Relaxed crystal structures

CaAgSi (Pnma), relaxed in r2SCAN:
{"group": "Pnma", "cell": {"a": 7.23, "b": 4.443, "c": 7.72}, "sites": [["Ca", "4c", 0.002, 0.25, 0.7015], ["Ag", "4c", 0.1832, 0.25, 0.0783], ["Si", "4c", 0.2987, 0.25, 0.4052]]}

Ca3Ag2Si4 (P-62m), relaxed in r2SCAN:
{"group": "P-62m", "cell": {"a": 7.308, "c": 4.225}, "sites": [["Ca", "3g", 0.6694, 0, 0.5], ["Ag", "2c", "1/3", "2/3", 0], ["Si", "1a", 0, 0, 0], ["Si", "3f", 0.3203, 0, 0]]}

Ca2AgSi (Imma), relaxed in r2SCAN:
{"group": "Imma", "cell": {"a": 4.566, "b": 3.96, "c": 22.232}, "sites": [["Ca", "4e", 0, 0.25, 0.5669], ["Ca", "4e", 0, 0.25, 0.1756], ["Ag", "4e", 0, 0.25, 0.7125], ["Si", "4e", 0, 0.25, 0.033]]}

Ca2AgSi (C2/m), relaxed in r2SCAN:
{"group": "C2/m", "cell": {"a": 11.028, "b": 4.281, "c": 8.688, "beta": 87.26}, "sites": [["Ca", "4i", 0.1408, 0, 0.1144], ["Ca", "4i", 0.8594, 0, 0.3651], ["Ag", "4i", 0.5686, 0, 0.363], ["Si", "4i", 0.4343, 0, 0.1133]]}

Ca2AuSi (C2/m), relaxed in r2SCAN:
{"group": "C2/m", "cell": {"a": 10.871, "b": 4.248, "c": 8.602, "beta": 88.14}, "sites": [["Ca", "4i", 0.1425, 0, 0.1201], ["Ca", "4i", 0.8601, 0, 0.3717], ["Au", "4i", 0.5737, 0, 0.3628], ["Si", "4i", 0.4357, 0, 0.1139]]}

Ca7Ag4Si4 (Immm), relaxed in r2SCAN:
{"group": "Immm", "cell": {"a": 4.537, "b": 3.925, "c": 41.387}, "sites": [["Ca", "2a", 0, 0, 0], ["Ca", "4j", 0.5, 0, 0.0908], ["Ca", "4j", 0.5, 0, 0.3506], ["Ca", "4i", 0, 0, 0.221], ["Ag", "4i", 0, 0, 0.4677], ["Ag", "4j", 0.5, 0, 0.4291], ["Si", "4j", 0.5, 0, 0.1681], ["Si", "4i", 0, 0, 0.2965]]}

CaLaAgSi2 (Cmcm), relaxed in r2SCAN:
{"group": "Cmcm", "cell": {"a": 3.906, "b": 26.547, "c": 4.547}, "sites": [["La", "4c", 0, 0.4168, 0.25], ["Ca", "4c", 0, 0.7952, 0.25], ["Ag", "4c", 0, 0.0276, 0.25], ["Si", "4c", 0, 0.1246, 0.25], ["Si", "4c", 0, 0.6775, 0.25]]}

CaAcAgSi2 (Cmcm), relaxed in r2SCAN:
{"group": "Cmcm", "cell": {"a": 3.98, "b": 26.743, "c": 4.654}, "sites": [["Ac", "4c", 0, 0.4181, 0.25], ["Ca", "4c", 0, 0.7947, 0.25], ["Ag", "4c", 0, 0.0273, 0.25], ["Si", "4c", 0, 0.1268, 0.25], ["Si", "4c", 0, 0.679, 0.25]]}

Ca2AgSi2 (Cmcm), relaxed in r2SCAN:
{"group": "Cmcm", "cell": {"a": 3.832, "b": 26.457, "c": 4.508}, "sites": [["Ca", "4c", 0, 0.4215, 0.25], ["Ca", "4c", 0, 0.7963, 0.25], ["Ag", "4c", 0, 0.029, 0.25], ["Si", "4c", 0, 0.124, 0.25], ["Si", "4c", 0, 0.6775, 0.25]]}

Ca7Ag4Si4 (P-43m), relaxed in r2SCAN:
{"group": "P-43m", "cell": {"a": 7.143}, "sites": [["Ca", "1b", 0.5, 0.5, 0.5], ["Ca", "3c", 0, 0.5, 0.5], ["Ca", "3d", 0.5, 0, 0], ["Ag", "4e", 0.1478, 0.1478, 0.1478], ["Si", "4e", 0.7637, 0.7637, 0.7637]]}

Ca7Ag4Si4 (Imm2), relaxed in r2SCAN:
{"group": "Imm2", "cell": {"a": 4.553, "b": 3.919, "c": 41.272}, "sites": [["Ca", "2a", 0, 0, 0.5], ["Ca", "2b", 0, 0.5, 0.5785], ["Ca", "2a", 0, 0, 0.1704], ["Ca", "2a", 0, 0, 0.7306], ["Ca", "2b", 0, 0.5, 0.311], ["Ca", "2b", 0, 0.5, 0.8698], ["Ca", "2a", 0, 0, 0.9416], ["Ag", "2b", 0, 0.5, 0.1106], ["Ag", "2a", 0, 0, 0.6502], ["Ag", "2a", 0, 0, 0.2505], ["Ag", "2b", 0, 0.5, 0.7917], ["Si", "2a", 0, 0, 0.0163], ["Si", "2b", 0, 0.5, 0.0504], ["Si", "2b", 0, 0.5, 0.3882], ["Si", "2a", 0, 0, 0.4237]]}
